Relaxed structures from a DFT study of these cases:
- the reaction NMe3 → C3H8N* + H* (by C-H scission; NMe3 = trimethylamine) on bare Ru(0001)
- trimethylamine adsorbed on bare Ru(0001)

They can include metastable forms and reference structures, such as a clean host or a free molecule. Learned potentials proposed many of the starting structures, and made any amorphous part.

A slab (C3H9NRu64), relaxed in r2SCAN+rVV10 with the first 32 atoms held:
77
Lattice="10.788 0 0 -5.394 9.3427 0 0 0 25" pbc="T T F"
Ru 0 1.557 6
Ru 2.697 1.557 6
Ru 5.394 1.557 6
Ru 8.091 1.557 6
Ru -1.348 3.893 6
Ru 1.348 3.893 6
Ru 4.045 3.893 6
Ru 6.743 3.893 6
Ru -2.697 6.228 6
Ru 0 6.228 6
Ru 2.697 6.228 6
Ru 5.394 6.228 6
Ru -4.045 8.564 6
Ru -1.348 8.564 6
Ru 1.348 8.564 6
Ru 4.045 8.564 6
Ru 1.348 0.779 8.126
Ru 4.045 0.779 8.126
Ru 6.743 0.779 8.126
Ru 9.44 0.779 8.126
Ru 0 3.114 8.126
Ru 2.697 3.114 8.126
Ru 5.394 3.114 8.126
Ru 8.091 3.114 8.126
Ru -1.348 5.45 8.126
Ru 1.348 5.45 8.126
Ru 4.045 5.45 8.126
Ru 6.743 5.45 8.126
Ru -2.697 7.786 8.126
Ru 0 7.786 8.126
Ru 2.697 7.786 8.126
Ru 5.394 7.786 8.126
Ru 1.346 3.893 10.246
Ru 6.74 3.894 10.247
Ru -1.35 8.565 10.245
Ru 4.043 8.566 10.246
Ru 0.003 1.555 10.258
Ru 2.689 1.554 10.257
Ru 5.391 1.558 10.258
Ru 8.09 1.558 10.258
Ru -1.349 3.894 10.258
Ru 4.043 3.895 10.258
Ru -2.699 6.231 10.258
Ru -0.001 6.23 10.251
Ru 2.694 6.231 10.251
Ru 5.39 6.23 10.257
Ru -4.047 8.573 10.257
Ru 1.347 8.564 10.251
Ru 4.071 0.786 12.293
Ru 6.739 0.777 12.305
Ru 9.407 0.788 12.294
Ru -0.023 3.138 12.294
Ru 2.713 3.137 12.294
Ru 5.392 3.116 12.303
Ru 8.087 3.115 12.303
Ru -1.347 5.455 12.305
Ru 1.345 5.453 12.302
Ru 4.039 5.455 12.305
Ru 6.738 5.453 12.303
Ru -2.692 7.76 12.293
Ru -0.002 7.787 12.302
Ru 2.693 7.786 12.303
Ru 5.383 7.759 12.293
Ru 1.346 0.782 12.39
N 1.345 0.784 14.674
H 3.443 0.603 14.858
H 10.035 0.6 14.857
H 0.453 2.692 14.855
H 2.235 2.693 14.856
H -2.841 8.403 14.861
H 5.534 8.401 14.861
C 0.153 0.095 15.207
C 2.539 0.097 15.207
C 1.344 2.162 15.204
H 0.171 0.11 16.305
H 2.52 0.111 16.306
H 1.343 2.142 16.303

A slab (C3H9NRu64), relaxed in r2SCAN+rVV10 with the first 32 atoms held:
77
Lattice="10.788 0 0 -5.394 9.3427 0 0 0 25" pbc="T T F"
Ru 0 1.557 6
Ru 2.697 1.557 6
Ru 5.394 1.557 6
Ru 8.091 1.557 6
Ru -1.348 3.893 6
Ru 1.348 3.893 6
Ru 4.045 3.893 6
Ru 6.743 3.893 6
Ru -2.697 6.228 6
Ru 0 6.228 6
Ru 2.697 6.228 6
Ru 5.394 6.228 6
Ru -4.045 8.564 6
Ru -1.348 8.564 6
Ru 1.348 8.564 6
Ru 4.045 8.564 6
Ru 1.348 0.779 8.126
Ru 4.045 0.779 8.126
Ru 6.743 0.779 8.126
Ru 9.44 0.779 8.126
Ru 0 3.114 8.126
Ru 2.697 3.114 8.126
Ru 5.394 3.114 8.126
Ru 8.091 3.114 8.126
Ru -1.348 5.45 8.126
Ru 1.348 5.45 8.126
Ru 4.045 5.45 8.126
Ru 6.743 5.45 8.126
Ru -2.697 7.786 8.126
Ru 0 7.786 8.126
Ru 2.697 7.786 8.126
Ru 5.394 7.786 8.126
Ru 1.347 3.894 10.245
Ru 6.74 3.894 10.248
Ru -1.35 8.565 10.246
Ru 4.043 8.566 10.245
Ru 0.003 1.555 10.258
Ru 2.689 1.555 10.258
Ru 5.391 1.557 10.258
Ru 8.09 1.557 10.257
Ru -1.349 3.894 10.258
Ru 4.043 3.895 10.257
Ru -2.699 6.231 10.257
Ru -0.001 6.23 10.251
Ru 2.694 6.231 10.251
Ru 5.391 6.23 10.258
Ru -4.046 8.573 10.257
Ru 1.346 8.564 10.251
Ru 4.069 0.787 12.295
Ru 6.741 0.776 12.305
Ru 9.405 0.786 12.293
Ru -0.024 3.136 12.296
Ru 2.716 3.14 12.292
Ru 5.387 3.116 12.304
Ru 8.09 3.115 12.304
Ru -1.348 5.456 12.305
Ru 1.346 5.453 12.303
Ru 4.038 5.453 12.305
Ru 6.739 5.453 12.304
Ru -2.691 7.758 12.292
Ru -0.003 7.786 12.303
Ru 2.692 7.787 12.302
Ru 5.384 7.76 12.295
Ru 1.345 0.781 12.389
N 1.343 0.787 14.673
H 3.449 0.728 14.843
H 0.341 2.641 14.839
H 5.634 8.336 14.85
H 10.049 0.482 14.868
H 2.121 2.744 14.864
H -2.746 8.479 14.872
C 0.195 0.027 15.206
C 2.577 0.175 15.205
C 1.258 2.163 15.2
H 0.222 0.028 16.305
H 2.566 0.203 16.304
H 1.241 2.143 16.299

A slab (C3H9NRu64), relaxed in r2SCAN+rVV10 with the first 32 atoms held:
77
Lattice="10.788 0 0 -5.394 9.3427 0 0 0 25" pbc="T T F"
Ru 0 1.557 6
Ru 2.697 1.557 6
Ru 5.394 1.557 6
Ru 8.091 1.557 6
Ru -1.348 3.893 6
Ru 1.348 3.893 6
Ru 4.045 3.893 6
Ru 6.743 3.893 6
Ru -2.697 6.228 6
Ru 0 6.228 6
Ru 2.697 6.228 6
Ru 5.394 6.228 6
Ru -4.045 8.564 6
Ru -1.348 8.564 6
Ru 1.348 8.564 6
Ru 4.045 8.564 6
Ru 1.348 0.779 8.126
Ru 4.045 0.779 8.126
Ru 6.743 0.779 8.126
Ru 9.44 0.779 8.126
Ru 0 3.114 8.126
Ru 2.697 3.114 8.126
Ru 5.394 3.114 8.126
Ru 8.091 3.114 8.126
Ru -1.348 5.45 8.126
Ru 1.348 5.45 8.126
Ru 4.045 5.45 8.126
Ru 6.743 5.45 8.126
Ru -2.697 7.786 8.126
Ru 0 7.786 8.126
Ru 2.697 7.786 8.126
Ru 5.394 7.786 8.126
Ru 5.392 1.559 10.249
Ru 8.089 1.558 10.249
Ru 1.347 8.565 10.249
Ru -0.002 1.557 10.255
Ru 2.694 1.557 10.255
Ru -1.351 3.895 10.255
Ru 1.346 3.894 10.256
Ru 4.044 3.895 10.254
Ru 6.74 3.892 10.255
Ru -2.696 6.228 10.258
Ru -0.004 6.23 10.255
Ru 2.696 6.231 10.254
Ru 5.389 6.228 10.258
Ru -4.048 8.569 10.257
Ru -1.349 8.567 10.255
Ru 4.041 8.567 10.255
Ru 1.346 0.758 12.298
Ru 4.047 0.773 12.3
Ru 6.739 0.781 12.307
Ru 9.43 0.774 12.301
Ru -0.024 3.104 12.318
Ru 2.712 3.104 12.318
Ru 5.4 3.115 12.301
Ru 8.078 3.114 12.3
Ru 6.738 5.449 12.306
Ru -1.373 5.464 12.298
Ru 1.345 5.475 12.319
Ru 4.064 5.465 12.298
Ru -2.697 7.79 12.305
Ru -0.008 7.797 12.3
Ru 2.698 7.796 12.3
Ru 5.387 7.788 12.305
H 0.077 3.146 14.413
H 2.623 3.151 14.42
H 1.351 5.364 14.399
C 0.153 3.212 15.546
C 1.347 5.276 15.534
C 2.538 3.21 15.552
H 0.155 2.184 15.908
H 2.53 2.181 15.908
H -0.739 3.741 15.879
H 3.429 3.734 15.896
N 1.345 3.903 15.921
H 0.448 5.791 15.872
H 2.244 5.789 15.877

A slab (C3H9NRu64), relaxed in r2SCAN+rVV10 with the first 32 atoms held:
77
Lattice="10.788 0 0 -5.394 9.3427 0 0 0 25" pbc="T T F"
Ru 0 1.557 6
Ru 2.697 1.557 6
Ru 5.394 1.557 6
Ru 8.091 1.557 6
Ru -1.348 3.893 6
Ru 1.348 3.893 6
Ru 4.045 3.893 6
Ru 6.743 3.893 6
Ru -2.697 6.228 6
Ru 0 6.228 6
Ru 2.697 6.228 6
Ru 5.394 6.228 6
Ru -4.045 8.564 6
Ru -1.348 8.564 6
Ru 1.348 8.564 6
Ru 4.045 8.564 6
Ru 1.348 0.779 8.126
Ru 4.045 0.779 8.126
Ru 6.743 0.779 8.126
Ru 9.44 0.779 8.126
Ru 0 3.114 8.126
Ru 2.697 3.114 8.126
Ru 5.394 3.114 8.126
Ru 8.091 3.114 8.126
Ru -1.348 5.45 8.126
Ru 1.348 5.45 8.126
Ru 4.045 5.45 8.126
Ru 6.743 5.45 8.126
Ru -2.697 7.786 8.126
Ru 0 7.786 8.126
Ru 2.697 7.786 8.126
Ru 5.394 7.786 8.126
Ru 2.693 1.557 10.25
Ru -0.004 6.229 10.25
Ru 2.697 6.229 10.25
Ru 0 1.557 10.25
Ru 5.39 1.56 10.257
Ru 8.091 1.559 10.257
Ru -1.351 3.897 10.251
Ru 1.347 3.894 10.253
Ru 4.044 3.896 10.251
Ru 6.74 3.892 10.26
Ru -2.698 6.229 10.255
Ru 5.391 6.228 10.255
Ru -4.048 8.568 10.255
Ru -1.347 8.567 10.259
Ru 1.347 8.563 10.258
Ru 4.04 8.567 10.259
Ru 1.345 0.802 12.297
Ru 4.045 0.79 12.301
Ru 6.739 0.78 12.306
Ru 9.434 0.79 12.301
Ru -0.005 3.115 12.304
Ru 2.696 3.114 12.304
Ru 5.384 3.112 12.302
Ru 8.094 3.111 12.302
Ru -1.336 5.441 12.297
Ru 4.026 5.442 12.298
Ru 6.739 5.425 12.318
Ru 1.345 5.455 12.304
Ru -2.678 7.801 12.318
Ru 0.008 7.785 12.301
Ru 2.683 7.785 12.302
Ru 5.368 7.801 12.317
H 6.743 5.549 14.446
H -2.774 7.752 14.394
H 5.452 7.751 14.399
C -2.86 7.736 15.529
C 5.544 7.74 15.533
C 6.735 5.671 15.574
H -2.867 8.778 15.845
H 5.557 8.782 15.847
H 5.834 5.172 15.929
H 7.628 5.167 15.942
N -4.052 7.058 15.923
H -1.968 7.224 15.889
H 4.653 7.231 15.899

A slab (C3H9NRu64), relaxed in r2SCAN+rVV10 with the first 32 atoms held:
77
Lattice="10.788 0 0 -5.394 9.3427 0 0 0 25" pbc="T T F"
Ru 0 1.557 6
Ru 2.697 1.557 6
Ru 5.394 1.557 6
Ru 8.091 1.557 6
Ru -1.348 3.893 6
Ru 1.348 3.893 6
Ru 4.045 3.893 6
Ru 6.743 3.893 6
Ru -2.697 6.228 6
Ru 0 6.228 6
Ru 2.697 6.228 6
Ru 5.394 6.228 6
Ru -4.045 8.564 6
Ru -1.348 8.564 6
Ru 1.348 8.564 6
Ru 4.045 8.564 6
Ru 1.348 0.779 8.126
Ru 4.045 0.779 8.126
Ru 6.743 0.779 8.126
Ru 9.44 0.779 8.126
Ru 0 3.114 8.126
Ru 2.697 3.114 8.126
Ru 5.394 3.114 8.126
Ru 8.091 3.114 8.126
Ru -1.348 5.45 8.126
Ru 1.348 5.45 8.126
Ru 4.045 5.45 8.126
Ru 6.743 5.45 8.126
Ru -2.697 7.786 8.126
Ru 0 7.786 8.126
Ru 2.697 7.786 8.126
Ru 5.394 7.786 8.126
Ru 8.091 1.557 10.248
Ru 1.339 3.894 10.245
Ru 4.046 3.894 10.246
Ru 6.74 3.897 10.246
Ru -2.703 6.231 10.247
Ru 2.689 6.223 10.231
Ru -0.004 1.555 10.251
Ru 2.694 1.553 10.255
Ru 5.394 1.561 10.254
Ru -1.346 3.896 10.253
Ru -0.002 6.224 10.252
Ru 5.395 6.225 10.254
Ru -4.049 8.567 10.26
Ru -1.353 8.571 10.251
Ru 1.345 8.57 10.252
Ru 4.042 8.572 10.261
Ru 1.344 0.782 12.304
Ru 4.044 0.785 12.3
Ru 6.733 0.799 12.298
Ru 9.443 0.803 12.302
Ru -0.008 3.101 12.319
Ru 2.7 3.084 12.288
Ru 5.412 3.102 12.29
Ru 8.076 3.113 12.305
Ru 4.056 5.437 12.343
Ru 6.769 5.444 12.295
Ru -1.375 5.458 12.318
Ru -2.7 7.79 12.3
Ru -0.041 7.821 12.287
Ru 2.68 7.784 12.322
Ru 5.419 7.806 12.292
Ru 1.374 5.502 12.401
H 0.013 4.671 13.38
C 2.285 6.35 14.168
H 2.524 7.471 14.237
N 3.556 5.64 14.463
H 2.544 3.792 14.629
H 4.683 7.398 14.778
H 1.56 6.248 14.987
H 4.223 3.8 15.239
C 3.3 4.374 15.171
C 4.493 6.442 15.274
H 5.435 5.902 15.371
H 2.911 4.584 16.177
H 4.062 6.63 16.266
